Relaxed crystal structures

ThB12 (Fm-3m), relaxed in r2SCAN:
{"group": "Fm-3m", "cell": {"a": 7.599}, "sites": [["Th", "4a", 0, 0, 0], ["B", "48i", 0.5, 0.1687, 0.1687]]}

ThCo2B6 (Immm), relaxed in r2SCAN:
{"group": "Immm", "cell": {"a": 3.174, "b": 6.292, "c": 8.266}, "sites": [["Th", "2a", 0, 0, 0], ["Co", "4j", 0.5, 0, 0.3422], ["B", "4h", 0, 0.1419, 0.5], ["B", "8l", 0, 0.2341, 0.304]]}

ThFe2B6 (Immm), relaxed in r2SCAN:
{"group": "Immm", "cell": {"a": 3.122, "b": 6.454, "c": 8.321}, "sites": [["Th", "2a", 0, 0, 0], ["Fe", "4j", 0.5, 0, 0.3445], ["B", "4h", 0, 0.1421, 0.5], ["B", "8l", 0, 0.2362, 0.3041]]}

ThFe2B6 (Immm), no spin, relaxed in r2SCAN:
{"group": "Immm", "cell": {"a": 3.187, "b": 6.256, "c": 8.231}, "sites": [["Th", "2a", 0, 0, 0], ["Fe", "4j", 0.5, 0, 0.3428], ["B", "4h", 0, 0.1399, 0.5], ["B", "8l", 0, 0.2335, 0.3033]]}

ThU3B8 (P6/mmm), relaxed in r2SCAN:
{"group": "P6/mmm", "cell": {"a": 6.291, "c": 4.1}, "sites": [["Th", "1a", 0, 0, 0], ["U", "3f", 0.5, 0, 0], ["B", "2d", "1/3", "2/3", 0.5], ["B", "6m", 0.1702, 0.3404, 0.5]]}

ThU3B8 (P6/mmm), relaxed in PBEsol:
{"group": "P6/mmm", "cell": {"a": 6.23, "c": 4.031}, "sites": [["Th", "1a", 0, 0, 0], ["U", "3f", 0.5, 0, 0], ["B", "2d", "1/3", "2/3", 0.5], ["B", "6m", 0.1705, 0.341, 0.5]]}

ThBe2B6 (Immm), relaxed in r2SCAN:
{"group": "Immm", "cell": {"a": 3.119, "b": 6.43, "c": 8.136}, "sites": [["Th", "2a", 0, 0, 0], ["Be", "4j", 0.5, 0, 0.3538], ["B", "4h", 0, 0.135, 0.5], ["B", "8l", 0, 0.2413, 0.2998]]}

ThMn2B6 (Immm), relaxed in r2SCAN:
{"group": "Immm", "cell": {"a": 3.153, "b": 6.501, "c": 8.325}, "sites": [["Th", "2a", 0, 0, 0], ["Mn", "4j", 0.5, 0, 0.3453], ["B", "4h", 0, 0.1407, 0.5], ["B", "8l", 0, 0.2345, 0.3036]]}

ThCoB4 (Cmmm), relaxed in r2SCAN:
{"group": "Cmmm", "cell": {"a": 7.414, "b": 9.489, "c": 3.613}, "sites": [["Th", "4i", 0, 0.2998, 0], ["Co", "4g", 0.1789, 0, 0], ["B", "4h", 0.3669, 0, 0.5], ["B", "4j", 0, 0.0883, 0.5], ["B", "8q", 0.2207, 0.153, 0.5]]}

ThNi2B6 (Immm), relaxed in r2SCAN:
{"group": "Immm", "cell": {"a": 3.17, "b": 6.395, "c": 8.294}, "sites": [["Th", "2a", 0, 0, 0], ["Ni", "4j", 0.5, 0, 0.3463], ["B", "4h", 0, 0.1459, 0.5], ["B", "8l", 0, 0.2366, 0.3039]]}
